Relaxed structures from a DFT study of interstitial O at the coherent twin boundary on (111) in Al (Fm-3m)

They can include metastable forms, forms that only their symmetry keeps from distorting, and reference structures, such as a clean host or a free molecule. Many lattices were held, and may come from another functional. Learned potentials proposed many of the starting structures, and made any amorphous part.

A periodic cell with the fault and a point defect at one site (192 Al and 1 O atoms), relaxed in r2SCAN:
193
Lattice="8.4618 -4.8854 0 0 9.7708 0 0 0 36.9409" pbc="T T T"
Al 5.641 -3.256 2.271
Al 1.41 -0.813 2.274
Al 4.23 -0.813 2.273
Al 7.051 -0.813 2.271
Al 0 1.629 2.274
Al 2.82 1.629 2.274
Al 5.641 1.629 2.271
Al 1.41 4.072 2.273
Al 4.23 4.072 2.271
Al 7.051 4.072 2.273
Al 0 6.515 2.271
Al 2.821 6.515 2.271
Al 7.052 -4.07 4.574
Al 2.82 -1.627 4.574
Al 5.641 -1.627 4.574
Al 1.41 0.815 4.575
Al 4.23 0.815 4.574
Al 7.051 0.815 4.573
Al 0 3.258 4.574
Al 2.82 3.258 4.574
Al 5.641 3.258 4.574
Al 1.41 5.701 4.574
Al 4.231 5.701 4.573
Al 0 8.144 4.574
Al 4.232 -2.441 6.871
Al 7.052 -2.442 6.87
Al 0 0.001 6.87
Al 2.82 0.001 6.87
Al 5.641 0 6.871
Al 1.41 2.444 6.87
Al 4.23 2.443 6.87
Al 7.05 2.444 6.871
Al 0.001 4.887 6.871
Al 2.82 4.887 6.871
Al 5.641 4.885 6.871
Al 1.41 7.33 6.87
Al 5.641 -3.256 9.19
Al 8.461 -3.255 9.187
Al 1.41 -0.814 9.187
Al 4.231 -0.813 9.188
Al 7.051 -0.813 9.19
Al 2.821 1.63 9.187
Al 5.641 1.63 9.19
Al 1.41 4.072 9.188
Al 4.231 4.072 9.19
Al 7.051 4.072 9.188
Al 0 6.515 9.19
Al 2.82 6.515 9.19
Al 4.23 -2.441 11.507
Al 7.051 -2.442 11.507
Al -0.001 0.001 11.508
Al 2.821 0.001 11.508
Al 5.641 0.001 11.507
Al 1.41 2.444 11.508
Al 4.23 2.444 11.507
Al 7.051 2.444 11.507
Al 0 4.886 11.507
Al 2.82 4.886 11.507
Al 5.641 4.887 11.507
Al 1.41 7.329 11.507
Al 7.051 -4.07 13.806
Al 2.821 -1.628 13.806
Al 5.641 -1.627 13.805
Al 1.41 0.815 13.805
Al 4.231 0.815 13.806
Al 7.051 0.815 13.805
Al 0 3.259 13.806
Al 2.82 3.259 13.806
Al 5.641 3.258 13.805
Al 1.41 5.701 13.805
Al 4.231 5.701 13.805
Al -0.001 8.143 13.806
Al 5.641 -3.255 16.109
Al 8.46 -3.255 16.108
Al 1.41 -0.815 16.108
Al 4.23 -0.813 16.109
Al 7.051 -0.813 16.109
Al 2.822 1.63 16.108
Al 5.641 1.63 16.109
Al 1.41 4.072 16.109
Al 4.231 4.072 16.109
Al 7.052 4.073 16.109
Al 0 6.515 16.109
Al 2.82 6.515 16.109
Al 8.46 -4.885 18.411
Al 4.23 -2.442 18.408
Al 7.051 -2.442 18.408
Al 2.822 0 18.411
Al 5.641 0.001 18.408
Al 1.41 2.445 18.411
Al 4.231 2.444 18.408
Al 7.051 2.443 18.408
Al -0.001 4.887 18.408
Al 2.821 4.887 18.408
Al 5.641 4.887 18.408
Al 1.41 7.329 18.408
Al 7.049 -4.07 20.715
Al 2.821 -1.629 20.715
Al 5.645 -1.63 20.707
Al 8.461 -1.626 20.715
Al 1.41 0.815 20.724
Al 4.232 0.815 20.715
Al 7.051 0.815 20.711
Al 2.821 3.26 20.715
Al 5.637 3.255 20.707
Al 8.461 3.257 20.715
Al 1.41 5.706 20.707
Al 4.231 5.701 20.711
Al 8.454 -3.252 23.019
Al 4.251 -0.825 23.006
Al 7.057 -0.811 23.02
Al 2.828 1.634 23.019
Al 5.64 1.624 23.02
Al 8.457 1.634 23.02
Al 1.41 4.095 23.006
Al 4.225 4.074 23.02
Al 7.031 4.061 23.006
Al 2.825 6.519 23.02
Al 5.642 6.509 23.02
Al 1.41 8.949 23.019
Al 7.047 -2.439 25.327
Al 2.924 -0.059 25.294
Al 5.665 -0.009 25.338
Al 8.458 0.027 25.338
Al 4.235 2.446 25.327
Al 7.03 2.428 25.338
Al 1.41 2.563 25.294
Al 8.358 4.827 25.294
Al 2.824 4.913 25.338
Al 5.617 4.876 25.338
Al 1.41 7.324 25.327
Al 4.252 7.313 25.338
O 1.41 0.815 25.946
Al 5.644 -1.629 27.675
Al 8.451 -1.615 27.684
Al 4.247 0.818 27.684
Al 7.051 0.815 27.664
Al 8.456 3.242 27.684
Al 2.831 3.271 27.684
Al 5.637 3.256 27.675
Al 1.41 5.705 27.675
Al 4.231 5.701 27.664
Al 7.035 5.704 27.684
Al 2.826 8.128 27.684
Al 1.41 0.815 27.81
Al 4.228 -2.439 30
Al 7.044 -2.437 30.006
Al 2.829 -0.004 30.032
Al 5.637 0.002 30
Al 4.238 2.448 30.006
Al 7.054 2.447 30
Al 1.41 2.454 30.032
Al 0.001 4.883 30
Al 2.819 4.883 30
Al 5.645 4.887 30
Al 8.453 4.882 30.032
Al 1.41 7.32 30.006
Al 8.457 -3.253 32.315
Al 4.237 -0.817 32.314
Al 7.052 -0.812 32.306
Al 2.825 1.632 32.315
Al 5.642 1.628 32.306
Al 8.46 1.63 32.306
Al 1.41 4.079 32.314
Al 4.23 4.074 32.306
Al 7.045 4.069 32.314
Al 2.822 6.515 32.306
Al 5.64 6.514 32.306
Al 1.41 8.952 32.315
Al 7.05 -4.07 34.613
Al 2.821 -1.628 34.613
Al 5.643 -1.629 34.615
Al 8.461 -1.627 34.613
Al 1.41 0.815 34.61
Al 4.232 0.816 34.613
Al 7.051 0.815 34.616
Al 2.821 3.259 34.613
Al 5.638 3.257 34.615
Al 1.41 5.704 34.615
Al 4.231 5.701 34.616
Al -0.001 8.142 34.613
Al 8.461 -4.885 36.912
Al 4.231 -2.442 36.915
Al 7.052 -2.442 36.915
Al 2.821 0.001 36.912
Al 5.642 0.001 36.915
Al 1.41 2.445 36.912
Al 4.23 2.443 36.915
Al 7.051 2.443 36.915
Al 0 4.887 36.915
Al 2.82 4.887 36.915
Al 5.64 4.886 36.915
Al 1.41 7.33 36.915

A periodic cell with the fault and a point defect at one site (192 Al and 1 O atoms), relaxed in r2SCAN:
193
Lattice="8.4618 -4.8854 0 0 9.7708 0 0 0 36.9409" pbc="T T T"
Al 8.453 -3.254 2.218
Al 4.24 -0.822 2.239
Al 7.056 -0.819 2.242
Al 2.828 1.631 2.218
Al 5.636 1.623 2.242
Al 8.461 1.632 2.242
Al 1.41 4.08 2.239
Al 4.225 4.067 2.242
Al 7.041 4.064 2.239
Al 2.82 6.518 2.242
Al 5.645 6.509 2.242
Al 1.41 8.946 2.218
Al 1.41 0.812 4.42
Al 5.652 -1.637 4.558
Al 4.244 0.804 4.552
Al 7.051 0.812 4.564
Al 5.63 3.249 4.558
Al 8.447 3.247 4.552
Al 0 3.271 4.552
Al 2.82 3.271 4.552
Al 1.41 5.71 4.558
Al 4.23 5.698 4.564
Al 7.037 5.689 4.552
Al 2.834 8.133 4.552
O 1.41 0.812 6.28
Al 7.048 -2.443 6.884
Al 2.927 -0.063 6.919
Al 5.668 -0.013 6.876
Al 8.457 0.028 6.876
Al 4.233 2.443 6.884
Al 7.028 2.422 6.876
Al 1.41 2.564 6.919
Al 8.355 4.822 6.919
Al 2.824 4.913 6.876
Al 5.613 4.873 6.876
Al 1.41 7.323 6.884
Al 4.254 7.308 6.876
Al 8.455 -3.255 9.211
Al 4.249 -0.827 9.228
Al 7.056 -0.813 9.217
Al 2.826 1.63 9.211
Al 5.64 1.62 9.217
Al 8.456 1.63 9.217
Al 1.41 4.09 9.228
Al 4.225 4.072 9.217
Al 7.033 4.059 9.228
Al 2.826 6.515 9.217
Al 5.641 6.506 9.217
Al 1.41 8.947 9.211
Al 7.051 -2.445 11.537
Al 2.822 -0.003 11.528
Al 5.643 -0.001 11.541
Al 8.459 -0.001 11.541
Al 1.41 2.443 11.528
Al 4.23 2.441 11.537
Al 7.051 2.438 11.541
Al 2.822 4.885 11.541
Al 5.638 4.885 11.541
Al 8.459 4.882 11.528
Al 1.41 7.326 11.537
Al 4.23 7.324 11.541
Al 5.641 -1.631 13.835
Al 1.41 0.812 13.833
Al 4.23 0.812 13.834
Al 7.051 0.812 13.837
Al -0.001 3.255 13.834
Al 2.82 3.255 13.834
Al 5.64 3.255 13.835
Al 1.41 5.698 13.835
Al 4.23 5.698 13.837
Al 7.051 5.698 13.834
Al 0 8.14 13.834
Al 2.82 8.14 13.834
Al 8.461 -3.259 16.138
Al 4.23 -0.816 16.137
Al 7.052 -0.817 16.138
Al 2.82 1.627 16.138
Al 5.639 1.625 16.138
Al 8.461 1.628 16.138
Al 1.41 4.069 16.137
Al 4.229 4.069 16.138
Al 7.051 4.069 16.137
Al 2.82 6.514 16.138
Al 5.642 6.511 16.138
Al 1.41 8.954 16.138
Al 7.051 -2.444 18.437
Al 2.821 -0.003 18.436
Al 5.641 -0.002 18.437
Al 8.461 -0.002 18.437
Al 1.41 2.442 18.436
Al 4.231 2.441 18.437
Al 7.051 2.44 18.437
Al 2.82 4.884 18.437
Al 5.64 4.884 18.437
Al 8.46 4.883 18.436
Al 1.41 7.326 18.437
Al 4.23 7.326 18.437
Al 5.64 -1.63 20.737
Al 1.41 0.812 20.734
Al 4.23 0.812 20.735
Al 7.051 0.812 20.736
Al 0 3.255 20.735
Al 2.82 3.255 20.735
Al 5.641 3.255 20.737
Al 1.41 5.697 20.737
Al 4.23 5.698 20.736
Al 7.051 5.698 20.735
Al -0.001 8.141 20.735
Al 2.82 8.141 20.735
Al 4.229 -0.815 23.036
Al 7.051 -0.817 23.037
Al 0 1.626 23.038
Al 2.82 1.626 23.038
Al 5.64 1.627 23.037
Al 1.41 4.068 23.036
Al 4.23 4.069 23.037
Al 7.052 4.07 23.036
Al 0 6.512 23.037
Al 2.819 6.512 23.037
Al 5.641 6.512 23.037
Al 1.41 8.955 23.038
Al 7.051 -2.445 25.334
Al 2.82 -0.002 25.334
Al 5.641 -0.002 25.334
Al 1.41 2.441 25.334
Al 4.23 2.441 25.334
Al 7.051 2.441 25.334
Al 0 4.884 25.334
Al 2.82 4.884 25.334
Al 5.641 4.883 25.334
Al 1.41 7.327 25.334
Al 4.23 7.326 25.334
Al -0.001 9.769 25.334
Al 1.41 0.812 27.649
Al 5.641 -1.631 27.651
Al 4.231 0.812 27.651
Al 7.051 0.812 27.653
Al -0.001 3.256 27.651
Al 2.82 3.256 27.651
Al 5.64 3.255 27.651
Al 8.461 3.255 27.651
Al 1.41 5.698 27.651
Al 4.23 5.698 27.653
Al 7.05 5.697 27.651
Al 2.821 8.14 27.651
Al 7.051 -2.445 29.97
Al 2.82 -0.002 29.968
Al 5.64 -0.002 29.972
Al 1.41 2.44 29.968
Al 4.23 2.441 29.97
Al 7.051 2.441 29.972
Al -0.001 4.883 29.972
Al 2.82 4.883 29.972
Al 5.641 4.884 29.972
Al 1.41 7.326 29.97
Al 4.23 7.326 29.972
Al 0 9.769 29.968
Al 8.461 -3.259 32.27
Al 4.229 -0.816 32.268
Al 7.051 -0.816 32.268
Al 2.82 1.627 32.27
Al 5.641 1.627 32.268
Al 1.41 4.068 32.268
Al 4.231 4.069 32.268
Al 7.052 4.07 32.268
Al 0 6.512 32.268
Al 2.82 6.512 32.268
Al 5.64 6.512 32.268
Al 1.41 8.954 32.27
Al 5.638 -1.629 34.571
Al 8.461 -1.629 34.573
Al 1.41 0.812 34.575
Al 4.231 0.812 34.573
Al 7.051 0.812 34.569
Al 2.821 3.256 34.573
Al 5.643 3.256 34.571
Al 8.461 3.254 34.573
Al 1.41 5.695 34.571
Al 4.23 5.698 34.569
Al 7.05 5.698 34.573
Al 2.821 8.139 34.573
Al 7.046 -2.442 36.869
Al 2.824 -0.004 36.868
Al 5.641 -0.001 36.876
Al 8.46 -0.002 36.876
Al 1.41 2.445 36.868
Al 4.235 2.444 36.869
Al 7.052 2.44 36.876
Al 2.821 4.883 36.876
Al 5.64 4.885 36.876
Al 8.457 4.881 36.868
Al 1.41 7.321 36.869
Al 4.229 7.325 36.876

A periodic cell with the fault and a point defect at one site (192 Al and 1 O atoms), relaxed in r2SCAN:
193
Lattice="8.4618 -4.8854 0 0 9.7708 0 0 0 36.9409" pbc="T T T"
Al 4.231 -0.815 2.245
Al 7.051 -0.816 2.245
Al 0 1.63 2.239
Al 2.823 1.628 2.245
Al 5.642 1.627 2.245
Al 1.411 4.069 2.245
Al 4.231 4.071 2.245
Al 7.05 4.068 2.239
Al 0 6.51 2.245
Al 2.82 6.512 2.245
Al 5.64 6.513 2.245
Al 1.413 8.954 2.239
Al 1.41 0.813 4.542
Al 7.052 5.698 4.542
Al 0 8.141 4.542
Al 5.644 -1.633 4.551
Al 4.227 0.812 4.551
Al 7.053 0.817 4.551
Al 0 3.26 4.551
Al 2.818 3.252 4.551
Al 5.637 3.253 4.551
Al 1.409 5.702 4.551
Al 4.235 5.697 4.551
Al 2.825 8.138 4.551
Al 0 9.769 6.819
Al 7.055 -2.435 6.856
Al 2.827 -0.009 6.856
Al 5.641 -0.001 6.858
Al 4.223 2.436 6.853
Al 7.043 2.44 6.856
Al 1.407 2.45 6.856
Al 0 4.894 6.853
Al 2.821 4.884 6.858
Al 5.635 4.877 6.856
Al 1.42 7.325 6.856
Al 4.239 7.322 6.853
O 0 9.769 8.747
Al 4.27 -0.829 9.189
Al 7.044 -0.775 9.189
Al 2.842 1.64 9.19
Al 5.61 1.6 9.189
Al 0 1.799 9.222
Al 6.903 3.984 9.222
Al 1.418 4.11 9.189
Al 4.193 4.056 9.189
Al 0 6.487 9.19
Al 2.852 6.486 9.189
Al 5.62 6.525 9.19
Al 1.56 8.869 9.222
Al 7.05 -2.457 11.521
Al 2.811 0.006 11.521
Al 5.641 -0.001 11.528
Al 1.412 2.429 11.521
Al 4.233 2.442 11.522
Al 7.064 2.446 11.521
Al 0 4.882 11.522
Al 2.821 4.884 11.528
Al 5.652 4.892 11.521
Al 1.399 7.331 11.521
Al 4.229 7.328 11.522
Al 0 9.769 11.692
Al 5.637 -1.628 13.831
Al 4.235 0.815 13.831
Al 7.052 0.808 13.831
Al 0 3.25 13.824
Al 2.825 3.258 13.831
Al 5.646 3.258 13.824
Al 1.41 5.693 13.831
Al 4.227 5.701 13.831
Al 2.816 8.144 13.824
Al 1.426 0.822 13.863
Al 7.036 5.707 13.863
Al 0 8.123 13.863
Al 4.229 -0.815 16.139
Al 7.052 -0.818 16.139
Al 0 1.632 16.146
Al 2.828 1.631 16.149
Al 5.643 1.628 16.139
Al 1.41 4.068 16.139
Al 4.233 4.07 16.139
Al 7.047 4.067 16.146
Al 0 6.504 16.149
Al 2.819 6.514 16.139
Al 5.634 6.517 16.149
Al 1.415 8.953 16.146
Al 7.051 -2.443 18.445
Al 2.822 -0.001 18.445
Al 5.641 -0.001 18.441
Al 1.411 2.442 18.445
Al 4.233 2.443 18.444
Al 7.051 2.44 18.445
Al 0 4.881 18.444
Al 2.821 4.884 18.441
Al 5.64 4.884 18.445
Al 1.411 7.325 18.445
Al 4.229 7.328 18.444
Al 0 9.769 18.445
Al 5.642 -1.629 20.742
Al 1.412 0.814 20.744
Al 4.232 0.812 20.742
Al 7.051 0.812 20.742
Al 0 3.256 20.744
Al 2.821 3.257 20.742
Al 5.641 3.255 20.744
Al 1.412 5.698 20.742
Al 4.23 5.697 20.742
Al 7.05 5.699 20.744
Al 0 8.139 20.744
Al 2.821 8.141 20.744
Al 4.231 -0.816 23.045
Al 7.052 -0.816 23.045
Al 0 1.627 23.045
Al 2.821 1.627 23.044
Al 5.641 1.628 23.045
Al 1.41 4.07 23.045
Al 4.232 4.069 23.045
Al 7.052 4.07 23.045
Al 0 6.512 23.044
Al 2.821 6.513 23.045
Al 5.641 6.513 23.044
Al 1.41 8.955 23.045
Al 7.051 -2.444 25.341
Al 2.821 -0.001 25.341
Al 5.641 -0.001 25.34
Al 1.411 2.441 25.341
Al 4.231 2.441 25.342
Al 7.052 2.441 25.341
Al 0 4.884 25.342
Al 2.821 4.884 25.34
Al 5.641 4.884 25.341
Al 1.41 7.326 25.341
Al 4.231 7.327 25.342
Al 0 9.769 25.343
Al 5.641 -1.631 27.66
Al 1.412 0.814 27.66
Al 4.231 0.814 27.66
Al 7.053 0.812 27.66
Al 0 3.255 27.659
Al 2.822 3.255 27.66
Al 5.641 3.255 27.659
Al 1.41 5.698 27.66
Al 4.231 5.699 27.66
Al 7.05 5.699 27.66
Al 0 8.139 27.66
Al 2.821 8.141 27.659
Al 7.052 -2.443 29.978
Al 2.821 -0.002 29.978
Al 5.641 -0.001 29.98
Al 1.41 2.442 29.978
Al 4.231 2.441 29.978
Al 7.051 2.441 29.978
Al 0 4.884 29.978
Al 2.821 4.884 29.98
Al 5.641 4.883 29.978
Al 1.411 7.327 29.978
Al 4.231 7.327 29.978
Al 0 9.769 29.978
Al 4.231 -0.816 32.278
Al 7.052 -0.816 32.278
Al 0 1.627 32.276
Al 2.821 1.627 32.276
Al 5.641 1.627 32.278
Al 1.41 4.07 32.278
Al 4.231 4.069 32.278
Al 7.052 4.07 32.276
Al 0 6.512 32.276
Al 2.821 6.513 32.278
Al 5.641 6.513 32.276
Al 1.41 8.955 32.276
Al 5.641 -1.63 34.58
Al 1.412 0.814 34.58
Al 4.232 0.813 34.58
Al 7.052 0.812 34.58
Al 0 3.255 34.581
Al 2.821 3.256 34.58
Al 5.642 3.256 34.581
Al 1.411 5.698 34.58
Al 4.231 5.698 34.58
Al 7.05 5.699 34.58
Al 0 8.139 34.58
Al 2.82 8.141 34.581
Al 7.051 -2.444 36.882
Al 2.821 -0.001 36.882
Al 5.641 -0.001 36.881
Al 1.411 2.441 36.882
Al 4.233 2.442 36.88
Al 7.052 2.44 36.882
Al 0 4.882 36.88
Al 2.821 4.884 36.881
Al 5.641 4.884 36.882
Al 1.41 7.326 36.882
Al 4.229 7.328 36.88
Al 0 9.769 36.88

A periodic cell with the fault and a point defect at one site (192 Al and 1 O atoms), relaxed in r2SCAN:
193
Lattice="8.4618 -4.8854 0 0 9.7708 0 0 0 36.9409" pbc="T T T"
Al 5.641 -3.255 2.264
Al 1.409 -0.814 2.265
Al 4.23 -0.814 2.265
Al 7.05 -0.814 2.264
Al 0 1.629 2.264
Al 2.82 1.63 2.265
Al 5.64 1.629 2.264
Al 8.461 1.63 2.264
Al 1.41 4.072 2.264
Al 4.229 4.072 2.264
Al 7.051 4.071 2.264
Al 2.82 6.515 2.264
Al 7.051 -4.07 4.566
Al 2.82 -1.627 4.565
Al 5.64 -1.628 4.566
Al 8.461 -1.628 4.566
Al 1.41 0.815 4.565
Al 4.23 0.815 4.565
Al 7.05 0.816 4.566
Al 2.82 3.257 4.566
Al 5.641 3.257 4.566
Al 1.41 5.7 4.566
Al 4.229 5.7 4.566
Al -0.001 8.143 4.566
Al 4.23 -2.441 6.863
Al 7.051 -2.442 6.863
Al 0 0.001 6.863
Al 2.82 0.001 6.862
Al 5.64 0.001 6.863
Al 1.41 2.443 6.863
Al 4.23 2.443 6.863
Al 7.051 2.443 6.863
Al -0.001 4.886 6.864
Al 2.82 4.886 6.863
Al 5.64 4.886 6.864
Al 1.41 7.329 6.863
Al 5.64 -3.256 9.18
Al 1.409 -0.814 9.181
Al 4.231 -0.814 9.181
Al 7.05 -0.814 9.18
Al -0.001 1.629 9.181
Al 2.82 1.63 9.181
Al 5.641 1.629 9.181
Al 1.41 4.071 9.18
Al 4.23 4.071 9.18
Al 7.051 4.072 9.18
Al 0 6.515 9.18
Al 2.82 6.515 9.181
Al 8.461 -4.885 11.5
Al 4.23 -2.442 11.5
Al 7.051 -2.442 11.498
Al 2.82 0.001 11.497
Al 5.641 0.001 11.5
Al 1.41 2.444 11.5
Al 4.23 2.444 11.5
Al 7.05 2.443 11.498
Al -0.001 4.886 11.499
Al 2.82 4.887 11.498
Al 5.64 4.886 11.499
Al 1.409 7.329 11.5
Al 7.051 -4.07 13.797
Al 5.64 -1.627 13.797
Al 8.461 -1.628 13.797
Al 1.408 0.816 13.798
Al 4.231 0.816 13.798
Al 7.051 0.815 13.797
Al 2.82 3.257 13.797
Al 5.641 3.258 13.797
Al 1.41 5.7 13.797
Al 4.23 5.7 13.797
Al 0 8.143 13.797
Al 2.82 8.142 13.798
Al 5.641 -3.257 16.099
Al 4.232 -0.815 16.104
Al 7.051 -0.814 16.099
Al 0 1.629 16.1
Al 2.82 1.631 16.104
Al 5.64 1.629 16.1
Al 8.461 1.629 16.099
Al 1.409 4.073 16.099
Al 4.23 4.073 16.099
Al 7.05 4.072 16.099
Al 2.82 6.515 16.1
Al 1.408 8.956 16.104
Al 4.232 -2.443 18.404
Al 7.056 -2.445 18.397
Al 2.82 0.001 18.413
Al 5.643 -0.001 18.404
Al 1.409 2.446 18.404
Al 4.23 2.446 18.404
Al 7.046 2.44 18.397
Al -0.001 4.886 18.401
Al 2.82 4.892 18.397
Al 5.64 4.886 18.401
Al 8.459 4.885 18.404
Al 1.407 7.327 18.404
Al 5.657 -1.637 20.696
Al 1.398 0.822 20.707
Al 4.242 0.822 20.707
Al 7.053 0.811 20.707
Al 8.444 3.248 20.696
Al 0.001 3.261 20.707
Al 2.82 3.277 20.696
Al 5.638 3.261 20.707
Al 1.405 5.7 20.707
Al 4.234 5.7 20.707
Al 7.049 5.697 20.707
Al 2.82 8.129 20.707
Al 8.459 -3.255 23.022
Al 4.341 -0.877 22.993
Al 7.079 -0.824 23.032
Al 5.643 1.631 23.022
Al 8.438 1.61 23.032
Al 2.82 1.757 22.993
Al 1.405 4.101 23.032
Al 4.235 4.101 23.032
Al 7.023 4.061 23.032
Al 2.82 6.512 23.022
Al 5.664 6.496 23.032
Al 1.299 8.893 22.993
O 2.82 0.001 23.603
Al 7.063 -2.449 25.35
Al 7.039 2.436 25.35
Al -0.001 4.886 25.344
Al 2.82 4.9 25.35
Al 5.64 4.886 25.344
Al 4.245 -2.449 25.356
Al 5.654 -0.009 25.356
Al 1.411 2.46 25.356
Al 4.229 2.46 25.356
Al 8.447 4.877 25.356
Al 1.395 7.322 25.356
Al 2.82 0.001 25.473
Al 7.053 -4.073 27.679
Al 5.647 -1.632 27.682
Al 1.403 0.818 27.704
Al 4.236 0.818 27.704
Al 7.048 0.812 27.679
Al 0.003 3.257 27.679
Al 2.82 3.265 27.682
Al 5.637 3.257 27.679
Al 8.454 3.254 27.682
Al 1.409 5.704 27.679
Al 4.231 5.704 27.679
Al 2.82 8.136 27.704
Al 4.235 -2.445 30.01
Al 7.054 -2.444 30.002
Al 2.82 0.001 30.015
Al 5.646 -0.001 30.01
Al 1.409 2.449 30.01
Al 4.231 2.449 30.01
Al 7.047 2.441 30.002
Al -0.001 4.886 30.003
Al 2.82 4.89 30.002
Al 5.64 4.886 30.003
Al 8.456 4.884 30.01
Al 1.405 7.325 30.01
Al 5.641 -3.257 32.304
Al 4.233 -0.815 32.304
Al 7.051 -0.814 32.304
Al -0.001 1.629 32.303
Al 2.82 1.633 32.304
Al 5.64 1.629 32.303
Al 8.46 1.629 32.304
Al 1.409 4.073 32.304
Al 4.23 4.073 32.304
Al 7.05 4.072 32.304
Al 2.82 6.515 32.303
Al 1.406 8.955 32.304
Al 7.051 -4.071 34.608
Al 2.82 -1.629 34.606
Al 5.641 -1.628 34.607
Al 1.409 0.815 34.606
Al 4.231 0.815 34.606
Al 7.051 0.814 34.608
Al 0 3.258 34.608
Al 2.82 3.258 34.607
Al 5.64 3.258 34.608
Al 8.46 3.257 34.607
Al 1.409 5.701 34.608
Al 4.231 5.701 34.608
Al 4.23 -2.442 36.906
Al 7.051 -2.442 36.906
Al 0 0.001 36.906
Al 2.82 0.001 36.907
Al 5.64 0.001 36.906
Al 1.41 2.443 36.906
Al 4.23 2.443 36.906
Al 7.051 2.443 36.906
Al -0.001 4.886 36.905
Al 2.82 4.886 36.906
Al 5.64 4.886 36.905
Al 1.41 7.329 36.906
